Relaxed structures: amorphous SiO2/HfO2 with an oxide layer of 75% B and 25% Ta

Each slab has the added oxide between SiO2 below and HfO2 above. Learned potentials melted, quenched and relaxed it. DFT then relaxed only its middle, for up to 12 steps.

A slab (B6Hf24O110Si24Ta2), relaxed in r2SCAN:
166
Lattice="10.5 0 0 0 10.5 0 0 0 29" pbc="T T F"
O 6.931 1.698 5.119
O 6.355 4.455 5.349
O 7.755 9.486 5.343
O 8.863 3.273 5.468
O 6.727 7.056 5.618
O 9.401 7.14 5.706
Si 7.271 3.165 5.763
Si 6.895 0.259 5.921
O 5.298 10.439 5.923
O 0.881 2.665 5.956
O 4.234 6.1 6.033
Si 8.002 7.991 6.005
Si 5.842 5.8 6.164
O 1.516 6.285 6.172
O 3.029 1.208 6.541
Si 10.006 3.238 6.605
O 3.01 3.944 6.564
Si 10.464 6.344 6.712
Si 2.876 5.554 6.757
Si 2.219 2.569 6.875
Si 4.367 0.51 7.127
O 10.113 4.796 7.051
O 7.133 3.147 7.376
O 7.339 0.576 7.48
O 8.03 8.326 7.59
O 6.109 5.636 7.751
O 9.803 2.257 7.924
O 5.075 1.674 8.029
O 10.271 7.116 8.136
O 4.183 9.731 8.089
Si 6.678 1.872 8.246
O 2.779 5.827 8.357
O 1.797 2.549 8.455
Si 8.895 7.682 8.795
Si 0.334 2.454 9.197
O 4.503 7.597 9.246
Si 6.676 5.53 9.261
O 7.76 6.71 9.472
Si 3.825 6.189 9.56
Si 4.293 9.144 9.569
O 6.95 1.703 9.784
O 7.612 4.318 9.819
O 10.259 3.771 9.992
O 5.195 5.351 9.996
O 9.242 8.65 10.037
O 0.412 1.297 10.306
O 2.88 9.46 10.294
O 5.497 9.547 10.608
Si 8.882 4.021 10.814
O 2.819 6.24 10.809
Si 6.929 2.09 11.334
O 8.394 2.686 11.609
O 5.73 3.152 11.672
Si 9.311 8.791 11.657
Si 0.23 0.855 11.871
O 9.084 5.16 11.942
Si 2.799 9.706 11.896
O 9.441 10.386 11.948
O 0.13 7.948 12.131
Si 5.499 10.15 12.146
O 6.635 0.797 12.229
O 3.991 0.23 12.306
O 1.444 10.384 12.308
Si 2.955 6.66 12.355
O 3.074 8.252 12.583
O 8.134 8.31 12.636
O 0.24 2.044 12.928
O 4.277 5.88 12.867
Ta 5.077 4.199 13.091
O 1.664 6.094 13.13
B 9.294 5.044 13.308
O 5.76 9.228 13.429
Si 0.421 7.079 13.461
O 9.241 3.895 14.001
O 6.497 4.618 14.04
O 9.675 6.192 13.966
O 4.082 3.118 14.234
Hf 7.418 8.856 14.427
B 2.982 2.378 14.708
O 0.91 8.007 14.701
Ta 10.492 2.664 14.794
O 1.837 3.092 14.889
O 3.1 1.067 14.969
O 10.174 0.974 15.454
O 6.772 2.341 15.475
O 9.249 8.65 15.531
O 7.548 0.078 15.55
B 0.121 8.542 15.645
B 6.585 1.072 15.843
O 6.647 7.618 15.763
O 4.857 5.722 16.068
Hf 6.248 4.185 16.167
O 4.128 8.481 16.302
O 5.497 0.628 16.54
O 10.088 3.435 16.537
Si 5.157 7.258 16.461
Hf 3.704 10.478 16.488
O 7.794 5.21 16.61
O 0.607 9.134 16.781
Hf 9.301 10.4 16.971
B 9.467 3.088 17.687
Hf 7.899 6.823 17.683
O 8.84 1.806 17.757
O 2.907 0.981 17.924
O 5.747 3.357 17.886
O 5.769 7.204 18.014
O 8.01 8.995 18.061
O 9.774 6.82 18.353
O 2.271 7.16 18.396
O 10.212 10.408 18.782
O 9.479 3.735 18.879
Hf 0.933 8.55 18.85
O 7.552 5.667 19.4
B 7.748 9.242 19.429
Hf 5.699 3.327 19.777
O 2.148 9.733 19.787
Hf 2.375 1.144 19.858
Hf 9.193 1.476 19.859
O 4.566 5.079 19.863
Hf 9.8 5.581 19.928
O 7.862 10.468 19.93
O 1.097 4.857 19.999
Hf 2.631 6.087 19.965
Hf 5.793 6.738 19.977
O 7.388 8.133 20.21
O 4.097 2.287 20.334
O 0.637 2.017 20.354
O 7.523 2.632 20.417
O 0.591 7.408 20.461
O 4.088 7.597 20.467
O 2.376 1.13 22.061
O 5.879 1.131 22.061
O 9.374 1.125 22.058
O 2.371 6.379 22.059
O 5.877 6.382 22.056
O 9.38 6.375 22.057
O 2.377 3.656 22.25
O 5.876 3.657 22.247
O 5.876 8.908 22.248
O 9.378 8.902 22.25
O 9.376 3.651 22.253
O 2.377 8.906 22.25
Hf 0.627 2.537 22.542
Hf 4.126 2.54 22.542
Hf 7.625 2.538 22.543
Hf 0.626 7.785 22.543
Hf 4.125 7.791 22.54
Hf 7.625 7.789 22.538
Hf 2.376 5.123 23.641
Hf 5.877 5.124 23.638
Hf 9.377 5.122 23.642
Hf 2.377 10.373 23.643
Hf 5.877 10.374 23.641
Hf 9.376 10.371 23.641
O 0.624 1.163 24.013
O 4.127 1.165 24.013
O 7.627 1.165 24.017
O 0.624 6.413 24.018
O 4.125 6.415 24.009
O 7.626 6.416 24.009
O 0.628 3.972 24.068
O 4.127 3.974 24.067
O 7.623 3.975 24.068
O 0.627 9.222 24.069
O 4.128 9.223 24.069
O 7.625 9.223 24.065

A slab (B6Hf24O110Si24Ta2), relaxed in r2SCAN:
166
Lattice="10.5 0 0 0 10.5 0 0 0 29" pbc="T T F"
O 0.493 5.216 5.207
O 2.573 7.153 5.395
O 10.473 7.84 5.65
O 10.097 2.412 5.811
Si 1.056 6.641 5.833
O 5.292 7.533 5.915
O 3.752 9.564 5.947
O 7.954 8.522 6.06
Si 0.107 3.94 6.199
Si 3.743 7.962 6.247
O 7.368 5.939 6.275
O 5.491 1.182 6.414
Si 6.806 7.455 6.531
O 10.063 10.273 6.537
Si 9.496 8.738 6.603
O 2.925 1.389 6.686
Si 4.159 0.345 6.839
O 8.011 1.134 6.947
Si 9.605 1.288 6.919
O 1.523 3.655 6.903
O 6.892 3.44 7.068
O 9.396 4.462 7.137
Si 6.64 1.864 7.345
Si 7.82 4.749 7.3
O 1.114 6.364 7.425
Si 2.595 2.684 7.577
O 3.295 7.754 7.812
O 3.906 3.559 7.896
O 6.683 7.696 8.142
O 9.544 8.254 8.164
O 10.08 1.79 8.413
O 5.128 5.672 8.364
O 4.412 10.347 8.376
Si 2.109 6.927 8.557
O 7.615 5.301 8.819
O 6.284 1.548 8.91
O 2.072 2.208 9.013
Si 4.027 4.717 9.017
Si 6.416 6.373 9.027
O 2.667 5.577 9.232
Si 5.354 0.382 9.575
Si 0.584 2.234 9.642
O 1.256 7.846 9.577
Si 10.164 8.196 9.615
O 0.082 3.715 10.133
O 9.259 7.056 10.301
O 6.356 9.855 10.356
O 4.353 4.255 10.549
O 9.946 9.537 10.496
O 6.156 6.567 10.598
O 4.229 0.717 10.692
O 0.798 1.447 11.062
Si 0.518 4.283 11.589
O 2.087 4.008 11.813
O 3.333 6.397 11.799
O 3.642 8.719 11.808
Si 3.505 4.785 11.853
O 0.281 5.836 11.908
Si 9.428 6.692 11.865
Si 6.678 9.73 11.961
Si 3.992 10.299 12.016
Si 6.67 6.646 12.128
Si 9.551 9.586 12.085
O 8.104 5.903 12.307
O 8.136 10.36 12.265
O 6.808 8.209 12.424
B 3.223 7.582 12.494
Si 1.233 0.959 12.556
O 2.748 0.487 12.734
O 9.594 8.076 12.67
O 10.191 3.528 12.773
O 5.434 10.382 12.782
O 0.169 10.337 12.921
O 4.16 4.356 13.28
O 5.74 6.07 13.272
O 1.156 2.015 13.815
B 0.455 3.193 13.839
O 2.742 7.614 13.764
B 4.96 5.221 13.993
O 0.75 3.926 14.933
O 1.488 9.846 15.195
O 4.958 5.305 15.341
O 0.062 6.94 15.321
Hf 1.797 7.836 15.499
O 6.246 1.825 15.628
O 3.103 0.978 15.718
B 2.698 10.187 15.681
O 9.778 1.787 15.824
O 8.863 4.878 15.845
Hf 1.199 2.088 16.264
Ta 0.207 5.318 16.274
O 2.167 5.929 16.329
O 3.353 9.194 16.431
Hf 7.994 1.43 16.537
O 3.078 3.26 16.492
O 8.218 9.869 16.57
Hf 4.665 1.947 16.778
B 7.968 4.627 16.801
Hf 3.899 5.03 16.96
O 7.675 3.406 17.307
O 0.646 3.609 17.502
O 7.265 5.67 17.459
O 1.27 8.206 17.721
B 7.476 6.993 17.778
O 6.324 0.497 17.907
O 1.136 0.703 17.853
O 5.161 3.656 17.897
O 6.424 7.884 17.888
O 10.313 5.883 18.025
O 8.635 7.613 18.133
Ta 7.859 9.565 18.346
Hf 2.544 9.729 18.329
O 3.768 1.017 18.424
O 8.727 0.966 18.544
O 4.037 6.354 18.487
Hf 6.784 4.051 19.211
Hf 0.092 7.603 19.217
Hf 10.45 0.651 19.541
O 8.744 4.127 19.472
Hf 0.14 4.235 19.462
Hf 5.186 7.476 19.532
O 4.072 9.205 19.501
Hf 5.287 0.529 19.619
O 9.378 9.324 19.555
O 6.342 2.284 20.048
O 0.867 2.395 20.04
O 6.425 5.903 20.025
O 6.577 9.409 19.995
O 1.3 9.492 19.967
O 1.058 5.979 20.083
O 5.188 0.636 21.692
O 10.438 0.633 21.688
O 5.188 4.14 21.695
O 10.439 4.135 21.684
O 5.187 7.636 21.695
O 10.436 7.634 21.685
O 2.467 0.633 21.892
O 7.717 0.632 21.879
O 2.469 4.131 21.889
O 7.718 4.133 21.88
O 2.468 7.634 21.89
O 7.714 7.63 21.887
Hf 1.355 2.382 22.174
Hf 6.603 2.382 22.17
Hf 1.355 5.882 22.17
Hf 6.6 5.88 22.178
Hf 1.354 9.382 22.173
Hf 6.603 9.382 22.172
Hf 3.942 0.632 23.28
Hf 9.188 0.63 23.271
Hf 3.94 4.132 23.281
Hf 9.191 4.13 23.27
Hf 3.94 7.633 23.282
Hf 9.191 7.629 23.271
O 5.238 2.386 23.647
O 10.486 2.385 23.645
O 10.486 5.88 23.642
O 10.487 9.379 23.645
O 2.795 2.383 23.706
O 8.044 2.38 23.694
O 2.794 5.883 23.701
O 5.237 5.883 23.657
O 8.045 5.878 23.699
O 2.796 9.383 23.705
O 5.239 9.385 23.651
O 8.046 9.383 23.694

A slab (B6Hf24O110Si24Ta2), relaxed in r2SCAN:
166
Lattice="10.5 0 0 0 10.5 0 0 0 29" pbc="T T F"
O 1.396 0.926 5.272
O 4.021 1.155 5.313
O 2.792 8.955 5.318
O 6.609 2.054 5.467
O 0.823 3.657 5.577
Si 2.76 0.124 5.732
O 9.337 1.757 5.719
O 4.731 3.863 5.842
O 4.261 6.503 5.769
Si 0.438 2.083 5.962
Si 5.057 2.26 6
Si 2.963 7.455 6.149
O 1.676 6.366 6.166
O 9.622 5.495 6.378
Si 7.914 2.068 6.472
Si 0.707 5.04 6.516
Si 5.08 5.308 6.567
O 6.716 5.609 6.58
Si 8.201 5.135 7.149
O 8.079 3.522 7.176
O 2.84 0.066 7.351
O 0.707 1.94 7.544
O 5.08 1.998 7.613
O 3.342 8.028 7.626
O 7.493 1.018 7.663
O 5.368 9.921 7.926
O 1.086 4.467 8.028
O 4.499 5.243 8.096
Si 3.788 9.513 8.119
Si 6.01 0.874 8.342
O 8.447 5.785 8.605
Si 0.792 3.009 8.747
O 9.895 3.021 9.586
Si 4.165 5.705 9.595
O 8.693 8.483 9.561
O 2.021 2.503 9.68
O 0.15 6.761 9.677
Si 9.015 6.876 9.662
O 3.618 9.56 9.731
O 6.091 0.982 9.914
O 4.585 7.236 9.906
O 2.579 5.676 9.996
O 9.029 0.576 10.252
O 5.045 4.845 10.627
Si 9.058 2.151 10.713
Si 1.347 6.439 10.692
Si 3.806 8.344 10.761
Si 8.896 9.569 10.786
O 7.543 2.674 10.929
Si 2.632 1.792 11.024
O 8.354 6.42 11.035
O 4.218 1.94 11.07
O 2.075 7.999 11.081
O 2.001 0.251 11.205
Si 5.974 1.961 11.26
O 10.326 9.179 11.496
Si 1.344 9.45 11.841
O 7.787 9.401 11.944
O 10.025 2.226 12.036
O 0.798 5.672 11.972
Si 5.312 4.916 12.231
O 4.301 8.432 12.243
O 1.919 2.547 12.264
O 5.693 3.357 12.464
O 6.266 1.038 12.592
B 0.634 2.764 12.64
Si 8.085 6.245 12.598
O 6.489 5.964 12.742
O 4.15 5.697 13.043
O 8.965 5.006 13.075
Si 0.033 5.135 13.365
O 1.629 9.351 13.424
O 8.533 7.509 13.469
Si 7.766 8.949 13.527
O 0.518 3.649 13.686
Ta 4.753 7.421 14.005
O 6.268 8.503 14.02
O 3.935 1.53 14.194
Ta 5.679 1.976 14.161
B 2.549 8.757 14.223
O 2.599 7.352 14.338
O 0.512 6.263 14.412
O 8.371 9.97 14.57
B 1.824 6.238 14.736
O 3.694 9.254 14.755
O 5.676 3.668 15.036
O 2.415 5.198 15.313
O 4.959 6.436 15.54
O 8.739 2.231 15.601
O 6.065 0.881 15.653
Hf 4.162 4.535 15.927
O 9.046 5.01 15.931
Hf 3.6 0.621 16.057
O 1.699 0.314 16.256
Hf 8.049 0.523 16.267
O 3.302 2.609 16.542
B 8.444 5.832 16.808
B 0.557 0.714 16.878
O 8.507 7.173 16.994
O 10.009 10.322 17.05
Hf 9.173 3.34 17.157
O 0.464 2.047 17.299
O 2.814 8.246 17.318
O 3.726 4.701 17.841
O 7.756 4.998 17.795
O 7.532 9.722 17.819
O 4.337 10.494 17.812
O 0.34 4.495 18.008
O 8.135 1.806 18.09
Hf 2.034 3.331 18.082
B 2.033 7.651 18.225
O 0.671 7.51 18.326
Hf 9.252 8.629 18.267
Hf 4.234 8.659 18.859
O 5.512 6.968 19.159
O 2.776 7.109 19.314
O 2.556 2.056 19.368
Hf 7.358 0.487 19.501
Hf 4.086 5.532 19.626
Hf 0.21 5.752 19.595
Hf 7.371 5.824 19.598
O 9.012 7.063 19.601
Hf 4.109 0.944 19.715
O 5.845 1.792 19.68
O 2.137 4.627 19.938
O 2.921 9.65 19.925
O 9.038 9.75 19.946
O 5.693 9.703 19.997
O 5.795 4.566 20.071
O 9.145 4.581 20.063
O 0.496 0.447 21.688
O 4.006 0.447 21.69
O 7.496 0.447 21.691
O 0.501 5.698 21.688
O 4.004 5.695 21.689
O 7.498 5.697 21.689
O 0.501 3.167 21.877
O 4.003 3.166 21.879
O 7.505 3.167 21.881
O 0.497 8.418 21.891
O 4 8.417 21.888
O 7.495 8.416 21.89
Hf 2.252 4.281 22.166
Hf 5.753 4.284 22.166
Hf 9.252 4.281 22.167
Hf 2.248 9.529 22.172
Hf 5.748 9.534 22.177
Hf 9.245 9.53 22.174
Hf 0.499 1.694 23.271
Hf 4.001 1.695 23.273
Hf 7.501 1.696 23.274
Hf 0.497 6.94 23.277
Hf 3.999 6.941 23.277
Hf 7.495 6.941 23.278
O 2.249 0.395 23.644
O 9.246 0.396 23.647
O 2.248 5.642 23.643
O 5.75 5.644 23.648
O 9.249 5.644 23.645
O 5.749 0.399 23.653
O 2.249 2.837 23.69
O 5.751 2.841 23.692
O 9.253 2.839 23.697
O 2.248 8.084 23.7
O 5.746 8.088 23.706
O 9.245 8.085 23.701

A slab (B6Hf24O110Si24Ta2), relaxed in r2SCAN:
166
Lattice="10.5 0 0 0 10.5 0 0 0 29" pbc="T T F"
O 1.267 0.123 5.271
O 2.345 2.781 5.443
O 0.49 7.967 5.375
O 6.557 0.323 5.465
O 9.202 10.196 5.512
O 3.813 0.568 5.583
O 9.549 5.747 5.764
Si 0.176 9.542 5.843
Si 2.338 1.19 5.9
O 1.743 5.409 5.928
O 5.148 8.707 5.872
O 7.135 4.186 6.089
Si 5.132 10.328 6.128
O 4.388 4.452 6.156
Si 0.481 6.482 6.161
O 7.004 6.656 6.184
Si 2.765 4.144 6.298
Si 7.849 10.387 6.396
Si 8.097 5.47 6.465
Si 6.256 7.944 6.803
Si 5.749 4.013 6.979
O 7.51 8.94 7.067
O 1.971 1.234 7.484
O 5.652 2.505 7.533
O 0.181 9.492 7.457
O 7.8 0.941 7.658
O 0.517 6.892 7.735
O 5.297 0.058 7.754
O 2.685 3.723 7.868
O 8.501 5.274 8.04
O 5.387 7.601 8.134
Si 6.307 1.23 8.305
O 5.978 4.854 8.37
Si 0.326 8.301 8.525
Si 2.272 2.344 8.614
Si 7.344 5.213 9.184
O 9.396 8.321 9.356
O 3.579 1.979 9.542
Si 5.346 8.448 9.497
O 1.599 8.474 9.489
O 1.055 2.526 9.639
O 6.107 1.237 9.88
O 6.796 9.024 9.871
O 7.431 6.618 9.976
O 7.422 4.047 10.286
Si 8.096 8.079 10.278
O 4.073 8.551 10.312
Si 4.726 1.683 10.647
Si 1.996 7.957 10.992
Si 1.108 2.71 11.261
O 2.814 6.561 11.3
O 0.471 7.38 11.436
O 5.257 2.932 11.515
O 4.17 0.556 11.646
O 2.044 3.987 11.637
O 10.079 2.919 11.694
Si 6.557 3.886 11.657
O 8.305 8.344 11.846
O 1.676 1.347 11.924
O 2.236 9.217 12.012
O 5.906 5.295 12.108
Si 2.744 0.212 12.341
O 9.405 5.336 12.421
Si 2.5 5.369 12.369
O 7.655 3.354 12.717
Si 10.448 6.55 12.715
Si 9.228 3.754 12.781
B 8.637 8.426 13.186
O 3.819 5.156 13.275
B 5.174 5.393 13.276
O 1.282 5.859 13.353
O 9.644 7.613 13.666
O 2.994 0.267 13.964
O 8.009 9.298 14.024
O 9.802 3.296 14.214
O 5.814 5.675 14.423
O 2.697 2.713 14.755
B 2.493 1.352 15.064
O 5.049 2.773 15.117
O 1.574 8.328 15.065
B 3.765 3.345 15.331
O 1.175 0.928 15.351
B 9.391 3.424 15.502
Hf 3.348 9.332 15.567
O 7.384 1.192 15.754
B 0.563 7.974 15.756
Ta 7.645 9.742 15.881
O 5.579 10.129 15.937
O 8.653 4.426 16.001
O 4.364 7.744 16.024
O 7.269 7.78 16.047
O 3.446 0.906 16.154
O 3.73 4.352 16.23
Hf 5.848 6.431 16.207
O 9.47 10.31 16.216
Ta 5.663 1.573 16.401
Si 0.044 1.004 16.51
O 9.804 2.488 16.465
O 10.114 7.61 16.494
O 2.5 9.259 17.352
O 6.818 2.817 17.663
O 7.164 5.856 17.837
O 7.537 9.357 17.905
O 0.739 0.861 17.967
Hf 8.513 4.009 18.002
O 4.653 6.125 17.962
O 2.075 6.205 18.028
O 2.384 2.698 18.064
Hf 8.7 7.462 18.115
Hf 2.934 0.611 18.241
O 4.793 1.638 18.193
Hf 3.191 4.512 18.191
O 9.654 5.605 18.524
Hf 3.478 7.812 18.521
O 4.448 9.733 18.773
O 9.623 2.875 19.144
O 10.136 7.952 19.288
Hf 0.949 2.455 19.543
Hf 6.047 2.552 19.562
O 4.713 4.168 19.551
Hf 5.996 5.907 19.566
Hf 0.748 6.358 19.586
Hf 6.262 9.366 19.555
O 7.319 4.197 19.936
O 1.799 4.339 19.923
O 7.466 7.594 19.898
O 4.999 7.65 19.865
O 6.922 0.754 20.008
O 2.26 0.904 20.069
O 2.267 7.689 20.059
O 0.909 2.493 21.683
O 6.155 2.498 21.688
O 0.901 5.997 21.687
O 6.153 5.992 21.674
O 0.902 9.487 21.689
O 6.155 9.488 21.682
O 3.433 2.491 21.882
O 8.682 2.495 21.877
O 3.427 5.992 21.875
O 8.68 5.995 21.886
O 3.43 9.491 21.877
O 8.681 9.496 21.89
Hf 2.318 0.741 22.168
Hf 7.569 0.745 22.172
Hf 2.317 4.242 22.166
Hf 7.566 4.245 22.167
Hf 2.312 7.742 22.17
Hf 7.568 7.744 22.167
Hf 4.901 2.492 23.271
Hf 10.153 2.494 23.266
Hf 4.903 5.991 23.258
Hf 10.151 5.994 23.274
Hf 4.901 9.489 23.264
Hf 10.153 9.493 23.276
O 0.946 0.744 23.639
O 6.195 0.741 23.64
O 0.946 4.245 23.639
O 6.195 4.249 23.639
O 0.945 7.744 23.648
O 6.194 7.739 23.635
O 3.755 0.74 23.695
O 9.006 0.75 23.7
O 3.755 4.243 23.692
O 9.004 4.242 23.696
O 3.754 7.742 23.691
O 9.003 7.745 23.701

A slab (B6Hf24O110Si24Ta2), relaxed in r2SCAN:
166
Lattice="10.5 0 0 0 10.5 0 0 0 29" pbc="T T F"
O 7.506 3.908 5.077
O 5.923 6.235 5.267
O 10.264 2.8 5.354
Si 6.281 4.722 5.838
Si 8.931 3.667 5.863
O 4.933 3.802 5.91
O 3.517 6.931 5.896
O 5.306 8.948 5.909
O 1.143 0.468 5.985
O 2.437 2.69 5.991
Si 5.055 7.336 6.132
O 4.754 1.205 6.202
O 9.44 5.187 6.173
Si 0.943 2.064 6.27
O 1.452 8.335 6.391
Si 3.985 2.627 6.539
O 1.377 5.684 6.716
Si 2.263 7.018 6.899
Si 4.836 10.209 6.867
Si 1.723 9.815 6.969
O 8.547 2.899 7.246
O 6.855 5.044 7.327
O 3.308 9.922 7.295
Si 10.419 5.594 7.394
O 5.298 7.05 7.72
O 0.447 2.175 7.839
O 3.798 2.827 8.144
O 10.167 6.987 8.171
O 5.816 10.239 8.173
Si 6.586 6.3 8.312
Si 9.658 3 8.424
O 7.691 7.498 8.377
O 1.031 9.946 8.391
O 2.628 7.058 8.479
O 10.247 4.505 8.577
Si 9.054 7.561 9.215
O 9.409 9.077 9.619
Si 3.714 2.332 9.67
Si 5.867 0.241 9.752
O 9.085 2.412 9.765
O 6.579 5.582 9.76
Si 0.452 9.511 9.823
O 5.185 1.706 9.959
O 2.721 1.118 10.067
Si 2.309 7.056 10.065
O 1.219 8.194 10.359
O 3.142 3.567 10.532
O 8.845 6.668 10.549
O 5.107 9.536 10.514
O 7.264 0.413 10.577
O 1.707 5.68 10.632
O 3.645 7.423 10.927
O 0.615 0.117 11
Si 7.646 5.66 10.991
Si 9.364 3.034 11.235
O 0.427 3.456 11.255
Si 1.872 4.234 11.317
O 8.361 4.282 11.425
Si 2.098 0.597 11.478
Si 4.149 8.814 11.559
O 2.955 9.809 11.979
Si 7.636 0.8 12.119
O 8.884 1.845 12.217
O 6.753 6.169 12.208
O 2.139 1.65 12.679
O 6.363 1.46 12.909
O 2.269 4.248 12.876
O 4.941 8.532 12.989
O 7.997 9.979 12.964
Si 2.477 2.867 13.739
Hf 6.077 6.544 13.954
O 9.795 8.542 14.098
B 4.589 9.387 14.08
B 5.988 1.136 14.194
O 4.004 2.771 14.261
Si 8.302 9.15 14.314
O 5.286 10.487 14.444
O 7.18 8.021 14.563
O 4.558 5.577 14.708
O 3.531 8.988 14.8
O 7.065 4.987 14.898
B 0.39 8.757 14.884
O 1.468 2.82 14.971
O 0.743 10.03 15.215
O 6.407 1.903 15.277
Hf 5.229 3.86 15.384
O 1.038 7.692 15.459
O 8.227 10.011 15.705
O 0.089 4.968 16.089
B 3.498 9.037 16.189
B 1.435 10.438 16.347
O 8.929 2.943 16.403
Hf 8.412 5.021 16.416
O 8.956 7.092 16.453
Hf 0.653 2.938 16.746
O 2.526 9.75 16.836
Hf 7.775 1.304 16.866
Ta 0.466 6.634 16.915
O 4.476 8.411 16.853
O 0.99 1.01 17.007
O 4.774 3.701 17.244
Hf 8.438 8.803 17.572
O 7.03 4.927 17.713
O 2.023 6.236 17.792
O 9.172 0.258 17.925
O 6.593 10.207 17.882
O 2.082 3.331 18.031
O 10.403 8.203 18.236
O 9.736 5.556 18.333
O 7.01 2.217 18.504
O 7.206 7.746 18.584
Hf 5.364 8.429 18.617
O 9.818 2.818 18.875
Hf 5.81 3.855 18.894
O 4.326 7.045 19.451
B 0.584 8.405 19.467
O 4.686 2.065 19.623
Hf 6.233 0.69 19.746
Hf 2.702 6.091 19.722
Hf 9.947 0.818 19.753
Hf 2.728 2.726 19.787
Ta 9.728 4.432 19.754
O 0.56 9.642 20.026
O 4.889 9.75 20.045
O 4.11 4.47 20.062
O 1.231 7.404 20.06
O 1.179 1.667 20.174
O 7.926 4.335 20.239
O 1.179 4.484 20.251
O 8.073 10.388 20.256
O 2.766 0.639 21.875
O 6.267 0.643 21.875
O 9.767 0.638 21.876
O 2.765 5.887 21.859
O 6.263 5.891 21.858
O 9.769 5.887 21.862
O 2.766 3.357 22.059
O 6.268 3.362 22.062
O 9.77 3.357 22.057
O 2.765 8.612 22.066
O 6.267 8.616 22.069
O 9.765 8.612 22.066
Hf 1.018 4.474 22.341
Hf 4.516 4.473 22.34
Hf 8.02 4.474 22.338
Hf 1.016 9.726 22.358
Hf 4.516 9.726 22.357
Hf 8.018 9.727 22.359
Hf 2.765 7.133 23.448
Hf 6.266 7.134 23.448
Hf 9.766 7.135 23.449
Hf 2.767 1.889 23.457
Hf 6.268 1.891 23.456
Hf 9.769 1.892 23.456
O 1.02 0.592 23.833
O 4.518 0.592 23.832
O 8.018 0.594 23.834
O 1.019 5.838 23.817
O 4.515 5.837 23.816
O 8.015 5.839 23.812
O 1.017 3.036 23.875
O 4.516 3.035 23.873
O 8.02 3.037 23.872
O 1.014 8.28 23.879
O 4.514 8.278 23.877
O 8.017 8.28 23.881
